Relaxed structures: amorphous As27Sb16Ge8Te40.2Se8.8

A learned potential made each cell by melting and quenching, and set its density. DFT then relaxed only the atoms.

A cell of the glass (As21Ge6Sb13Se7Te32), relaxed in r2SCAN-D3:
79
Lattice="13.6651 0 0 0 13.6651 0 0 0 13.6651" pbc="T T T"
Sb 9.88 12.096 0.05
Te 11.253 1.003 0.064
Sb 11.751 4.661 0.393
Te 2.462 8.713 0.381
Te 3.327 12.641 0.521
Te 7.659 1.147 0.641
Te 11.806 7.519 0.809
Sb 6.101 4.383 0.87
Sb 5.677 8.985 0.934
Te 8.59 8.952 1.134
Te 1.029 2.319 1.339
As 5.307 1.894 1.672
As 1.275 13.448 1.995
Te 5.163 6.564 2.393
Te 1.227 5.431 2.452
As 11.174 0.887 2.661
As 10.277 12.192 2.738
Te 12.492 10.815 2.784
Ge 8.814 1.625 2.919
As 0.576 7.87 3.053
Te 8.118 4.184 3.177
As 11.023 6.57 3.192
Te 5.568 10.489 3.345
As 2.922 10.585 3.339
Sb 8.651 7.793 3.683
As 2.269 0.402 4.206
Se 4.252 3.691 4.316
As 2.697 8.319 4.331
Te 7.46 0.31 4.684
As 13.396 3.1 4.775
As 12.612 7.328 4.868
As 13.646 0.653 5.189
As 2.252 11.837 5.32
As 2.902 5.36 5.394
Te 9.364 9.739 5.538
Sb 12.162 9.901 5.467
Sb 6.524 3.641 5.619
Te 11.061 3.238 5.97
Se 6.431 6.195 6.197
Te 4.597 11.855 6.498
As 1.459 3.635 6.555
Te 1.65 8.614 6.645
Sb 9.449 0.093 6.777
Te 4.557 0.906 7.155
As 4.335 6.166 7.335
Te 0.575 0.896 7.734
Te 0.225 5.392 8.011
Te 7.644 11.906 8.037
Se 8.525 1.927 8.307
Ge 11.613 4.095 8.391
Sb 13.656 11.861 8.539
Te 4.448 3.868 8.648
Te 9.956 6.091 8.597
Sb 7.682 8.87 9.198
Te 12.485 8.911 9.168
Te 11.258 12.863 9.751
Te 4.752 0.648 9.876
Te 2.637 7.758 9.947
As 5.389 10.095 10.146
Sb 7.505 0.009 10.214
Ge 2.189 4.501 10.215
Te 6.585 6.498 10.352
As 11.594 2.867 10.577
Ge 11.113 10.487 10.756
Te 1.691 11.935 10.78
Se 1.527 2.077 10.854
Te 9.031 3.246 11.063
Sb 11.03 6.893 11.087
Se 9.03 9.453 11.324
As 4.807 8.05 11.458
As 12.754 4.806 11.557
Sb 0.942 9.311 11.593
Te 6.243 11.517 12.109
Ge 2.556 2.504 12.921
Se 3.523 4.751 12.878
Te 9.194 5.325 12.892
Se 11.977 10.627 13.023
As 4.487 1.053 13.17
Ge 1.513 6.213 13.559

A cell of the glass (As22Ge7Sb12Se7Te32), relaxed in r2SCAN-D3:
80
Lattice="13.7011 0 0 0 13.7011 0 0 0 13.7011" pbc="T T T"
As 12.895 0.788 0.533
Ge 12.416 10.54 0.777
Sb 9.85 7.701 0.949
Sb 5.283 8.071 1.131
As 3.664 4.705 1.289
Te 7.917 1.67 1.457
Te 1.58 0.737 1.579
Ge 1.285 7.7 1.643
Te 0.878 10.238 2.406
Te 4.187 10.699 2.44
Te 10.448 10.66 2.492
As 7.321 4.881 2.624
As 3.368 6.818 2.603
Te 12.809 6.671 2.758
Te 6.93 11.231 2.762
Se 11.659 2.913 2.938
Te 5.088 3.603 3.26
Ge 9.506 2.048 3.5
Te 7.225 7.336 3.51
Te 1.702 3.037 3.823
Sb 12.262 9.069 4.14
Sb 6.57 13.462 4.512
Te 13.512 13.118 4.674
Te 9.737 13.487 4.856
Te 8.197 3.662 5.05
Sb 13.017 2.195 5.051
Te 3.6 12.943 5.102
Te 9.991 7.424 5.508
Te 4.203 8.455 5.84
As 8.862 9.88 6.146
Te 1.957 4.785 6.216
Sb 4.631 5.554 6.163
Te 1.421 8.449 6.223
As 6.884 12.017 6.704
As 4.407 11.467 7.019
Sb 9.571 1.589 7.136
As 11.133 10.501 7.168
As 11.87 8.047 7.297
Ge 13.655 12.8 7.268
Te 5.175 1.77 7.608
Te 11.222 4.717 7.578
As 1.519 10.748 7.586
Se 1.511 0.883 7.974
Ge 7.363 0.285 8.072
Se 7.624 9.268 8.109
Te 11.637 0.251 8.667
As 8.594 7.164 8.725
Se 4.983 5.681 8.821
Sb 13.275 3.545 8.967
Sb 3.44 13.315 9.168
Ge 5.66 3.503 9.489
As 10.873 7.688 9.535
Te 0.555 6.185 9.59
Te 10.826 10.368 9.738
Te 8.252 3.374 10.017
Sb 0.887 9.792 9.974
Te 3.574 8.625 10.247
As 8.134 13.137 10.266
Se 1.549 12.149 10.87
Te 7.177 7.202 10.985
Te 6.043 11.679 10.964
As 11.75 3.003 11.108
Se 4.355 3.104 11.484
As 3.351 0.953 11.56
As 7.609 1.438 11.648
Sb 2.328 6.113 11.713
As 11.919 5.3 12.065
As 0.072 2.128 12.308
Ge 3.643 9.146 12.84
As 12.537 12.409 12.808
As 5.044 13.276 12.773
Te 7.986 9.027 12.862
As 1.307 8.252 12.96
Se 11.834 8.643 13.119
Te 9.922 12.542 13.099
As 9.641 1.458 13.165
Sb 3.017 11.679 13.501
Te 0.299 4.464 13.566
Te 9.82 5.042 13.592
Te 5.835 5.402 13.657

A cell of the glass (As21Ge6Sb13Se7Te32), relaxed in r2SCAN-D3:
79
Lattice="13.6651 0 0 0 13.6651 0 0 0 13.6651" pbc="T T T"
Te 9.969 7.035 0.012
Sb 4.157 0.755 0.262
Te 7.179 4.679 0.639
As 11.032 2.976 0.844
As 13.409 4 0.909
Sb 7.962 2.236 1.628
As 11.892 9.729 1.834
Te 6.601 8.195 1.94
Te 3.799 8.031 2.006
As 12.993 13.652 2.012
Te 8.867 12.094 2.063
Te 4.231 4.566 2.341
As 12.118 5.69 2.258
Te 0.02 7.832 2.288
Te 0.142 11.268 2.75
Te 5.025 1.999 2.759
Te 1.584 1.067 2.895
Ge 6.83 10.65 2.877
Te 4.577 11.95 2.922
Te 9.583 8.098 3.754
Te 13.211 4.22 4.195
Te 8.928 4.113 4.285
Sb 9.809 10.89 4.524
Se 6.19 6.062 4.625
Te 11.028 0.453 4.912
Se 2.343 6.727 5.112
Sb 6.14 13.056 5.14
Ge 11.101 3.078 5.193
Te 2.039 13.335 5.223
As 7.259 10.623 5.279
Sb 3.788 8.794 5.59
As 7.768 7.681 5.658
Te 3.562 3.236 5.834
Te 13.321 9.173 6.211
Sb 7.376 2.7 6.387
Ge 5.615 4.715 6.523
As 0.492 1.223 6.733
As 0.719 6.833 6.844
Sb 9.986 6.878 6.993
As 1.92 10.159 7.095
Se 4.713 12.282 7.183
Te 12.16 13.299 7.323
Se 11.401 3.587 7.517
As 9.997 9.573 7.529
As 4.386 8.184 8.143
Ge 9.144 3.336 8.275
Te 8.9 13.136 8.333
Ge 3.404 2.793 8.379
Te 7.494 9.451 8.524
As 1.96 8.143 8.597
As 5.128 5.861 8.75
Te 1.561 1.117 9.119
Te 5.728 1.851 9.117
Te 8.507 5.804 9.181
Sb 6.429 12.067 9.168
Se 2.964 4.94 9.354
Te 13.64 11.514 9.829
As 8.996 1.557 10.013
Sb 11.091 9.991 9.979
Te 12.332 7.53 10.143
Te 11.532 1.566 10.585
Sb 8.613 8.418 11.349
Te 3.823 11.796 11.433
Te 5.868 7.595 11.745
Sb 6.03 3.428 11.82
As 1.721 8.891 11.902
Te 13.207 4.683 12.061
Se 7.978 10.815 12.315
Sb 10.333 4.542 12.404
Ge 0.024 11.783 12.471
Se 3.581 2.886 12.551
As 13.108 8.079 12.642
Te 6.869 0.87 12.852
Sb 5.602 10.117 13.028
As 11.863 10.226 13.038
As 11.185 0.879 13.081
As 13.616 0.465 13.289
Te 2.866 6.909 13.291
As 2.162 10.856 13.314

A cell of the glass (As21Ge6Sb13Se7Te31), relaxed in r2SCAN-D3:
78
Lattice="13.5981 0 0 0 13.5981 0 0 0 13.5981" pbc="T T T"
Te 4.998 8.495 0.137
As 11.779 8.713 0.06
Te 13.286 1.161 0.37
As 7.983 13.156 0.613
As 1.549 12.981 0.733
Te 1.187 5.336 1.122
Te 4.259 2.562 1.745
Te 8.736 7.284 1.738
Te 9.952 11.59 1.714
As 1.595 9.319 1.893
Te 12.173 5.509 1.952
Te 10.051 2.73 2.115
Te 7.338 4.932 2.115
As 0.242 11.402 2.131
Te 4.885 12.007 2.294
Se 8.05 1.128 2.44
Sb 11.865 0.649 2.749
Sb 2.896 0.303 2.991
Te 4.919 7.805 3.046
Te 0.317 2.306 3.844
Sb 3.403 10.048 3.756
Sb 12.1 8.57 3.95
Te 0.907 12.05 4.635
Te 3.187 4.538 4.808
Te 7.197 4.6 4.892
Sb 7.384 8.369 5.205
Sb 0.501 5.486 5.295
Se 11.041 6.609 5.325
Sb 9.783 3.546 5.404
Te 0.91 8.343 5.524
Se 10.771 10.201 5.539
Te 4.545 0.905 5.648
Te 7.168 11.177 5.786
Te 9.329 0.686 5.877
As 12.765 2.333 6.163
Te 4.944 7.68 6.272
As 11.893 0.079 6.678
Ge 3.35 2.97 6.885
As 3.42 12.49 6.91
Sb 11.051 8.344 7.338
Se 8.521 7.767 7.578
As 5.368 10.944 7.605
As 0.122 5.026 7.986
Sb 0.963 2.489 8.171
Se 5.225 3.45 8.348
Te 9.723 3.994 8.355
Te 0.408 10.879 8.351
Te 2.332 6.254 8.642
Sb 9.092 1.247 8.88
Se 11.68 0.822 9.008
As 3.695 0.002 9.129
As 6.079 12.887 9.097
Se 9.769 11.292 9.359
As 2.543 9.849 9.608
Sb 7.531 5.656 9.738
Sb 7.619 9.696 9.655
Te 5.146 7.639 10.009
As 0.535 12.76 10.159
Ge 4.427 3.821 10.653
As 2.824 12.034 10.831
Te 9.086 7.66 11.049
As 6.241 2.232 11.316
Ge 2.166 6.434 11.272
Te 2.226 2.528 11.399
As 12.738 9.03 11.386
Te 6.19 11.576 11.381
Te 11.997 4.389 11.586
Ge 10.4 11.767 11.645
Ge 1.589 8.788 11.696
As 4.497 6.033 12.01
Te 7.926 4.066 12.155
Ge 0.828 4.622 12.189
Sb 13.001 11.555 12.239
Te 9.575 0.611 12.289
Te 5.29 0.895 13.334
As 9.62 9.982 13.256
As 10.694 6.419 13.482
As 2.861 10.012 13.489

A cell of the glass (As22Ge7Sb12Se7Te32), relaxed in r2SCAN-D3:
80
Lattice="13.7011 0 0 0 13.7011 0 0 0 13.7011" pbc="T T T"
As 0.569 2.213 0.148
As 3.071 2.693 0.345
Te 8.767 6.59 0.332
Te 11.957 12.617 0.281
Te 10.789 2.678 0.528
Sb 0.066 10.605 1.018
Te 6.673 2.99 1.085
Se 2.016 13.003 1.479
Se 4.708 9.653 1.795
Te 8.893 10.738 1.899
Sb 9.127 4.3 2.045
Sb 10.451 8.19 1.97
Ge 4.334 12.355 2.069
Ge 0.26 3.481 2.288
Sb 7.377 0.533 2.393
Te 10.149 0.92 2.646
Te 2.851 3.716 2.729
Te 12.447 5.606 2.711
Ge 6.84 9.776 3.108
Se 12.273 10.626 3.237
Te 1.374 7.159 3.323
Te 5.415 6.161 3.351
As 7.64 7.472 3.645
Ge 3.808 8.239 3.604
Se 13.177 1.992 4.01
As 0.701 10.398 4.352
As 6.111 11.299 4.91
As 2.282 13.443 4.911
Te 6.847 1.357 5.078
As 1.507 2.038 5.33
Te 9.436 4.408 5.477
As 0.688 8.27 5.651
Te 4.044 9.908 5.674
As 9.345 1.771 5.786
As 12.029 7.619 5.799
As 0.245 12.321 5.851
Te 7.781 7.635 6.291
Te 9.704 11.875 6.265
Sb 12.482 4.994 6.476
Ge 7.633 10.314 6.57
Te 3.903 0.072 6.89
Sb 4.968 6.762 6.851
Te 5.657 4.101 7.284
Te 0.252 1.634 7.652
Te 1.161 5.544 8.024
Te 12.076 8.903 8.055
As 8.89 4.455 8.218
Te 1.014 11.429 8.189
As 9.126 1.987 8.295
As 2.04 0.068 8.764
Te 6.77 1.005 8.843
Te 10.696 12.289 8.843
As 11.316 4.428 8.865
As 7.185 10.238 9.003
Te 4.662 10.802 9.381
Ge 13.437 7.065 9.515
Ge 5.606 4.713 9.829
Sb 4.794 7.215 9.83
As 7.381 7.909 9.848
As 11.336 6.265 10.468
Te 3.693 3.153 10.606
Sb 8.393 12.358 10.591
Te 11.931 1.842 10.729
Te 7.977 4.281 11.055
Se 1.183 7.628 11.283
Te 12.999 13.069 11.424
As 0.143 3.448 11.688
Sb 6.84 1.774 11.786
Te 1.677 10.753 11.798
Te 9.544 10.131 11.905
Sb 4.779 9.888 12.094
As 7.37 8.761 12.156
Se 8.986 0.455 12.433
As 12.078 4.968 12.466
As 2.942 4.721 12.622
Sb 2.405 13.313 12.562
Te 5.267 12.545 13.128
Te 4.979 6.178 13.19
Sb 0.164 6.639 13.539
Se 12.099 8.653 13.576

A cell of the glass (As21Ge6Sb13Se7Te32), relaxed in r2SCAN-D3:
79
Lattice="13.6651 0 0 0 13.6651 0 0 0 13.6651" pbc="T T T"
Se 7.847 11.042 0.078
As 1.019 7.827 0.314
Te 10.919 1.223 0.415
As 1.971 4.458 0.408
Te 11.078 8.647 0.728
Se 6.302 4.761 0.792
As 11.107 11.426 0.759
Ge 6.088 12.466 0.888
As 3.104 6.616 0.982
Ge 13.537 12.051 0.953
As 13.663 5.723 1.151
Te 13.591 0.95 1.53
Te 7.113 1.139 1.509
Te 10.163 4.711 1.599
Te 2.987 0.698 1.718
As 3.463 9.797 1.715
As 9.538 7.862 2.698
Te 1.187 10.627 2.825
As 5.168 11.2 2.838
Sb 4.92 2.42 2.965
Sb 8.391 10.237 3.331
Te 10.758 11.836 3.316
Te 12.074 3.941 3.462
Te 1.822 3.765 3.905
Sb 3.201 12.679 3.964
As 13.033 6.348 4.092
Te 7.658 4.025 4.444
Te 5.513 7.103 4.414
Sb 7.71 13.361 4.373
As 2.916 7.204 4.508
Te 9.451 1.956 4.707
Te 10.937 7.667 4.935
Te 13.088 0.315 5.151
Te 5.248 0.84 5.336
Ge 0.473 2.569 5.766
As 8.568 9.703 5.948
Se 4.485 10.547 6.13
As 2.434 5.457 6.191
As 0.046 6.226 6.49
Sb 2.439 9.042 6.509
Te 12.108 10.661 6.716
Sb 6.184 8.599 6.771
Sb 6.055 3.979 6.857
Te 8.211 12.129 6.941
As 12.685 4.096 7.12
Te 2.378 1.978 7.461
Sb 9.775 5.111 7.618
Sb 2.079 12.794 7.551
Sb 11.797 13.336 7.633
Te 7.471 1.809 8.003
Te 3.46 7.163 8.289
Te 7.189 5.957 8.466
As 10.062 8.983 8.981
Sb 13.571 10.081 9.057
Te 4.483 12.711 9.052
Se 0.154 4.371 9.28
As 0.124 12.812 9.37
Ge 0.487 1.935 9.515
Te 9.569 2.939 9.457
Te 11.103 6.653 9.59
Sb 4.56 1.8 9.88
Te 7.766 9.078 10.337
Se 10.5 12.118 10.694
As 11.467 9.905 10.778
As 4.244 5.033 11.154
Te 4.153 9.213 11.189
Sb 7.945 11.753 11.157
Te 0.773 7.232 11.464
Te 2.203 1.658 11.559
As 1.816 4.757 11.614
Se 6.396 2.012 11.705
Te 11.943 2.877 12.153
Te 0.953 11.349 12.368
Ge 4.477 7.025 12.603
Se 4.695 12.744 12.671
As 4.886 3.429 12.977
Ge 3.376 10.806 13.099
As 11.709 5.417 13.3
Te 6.996 6.931 13.291
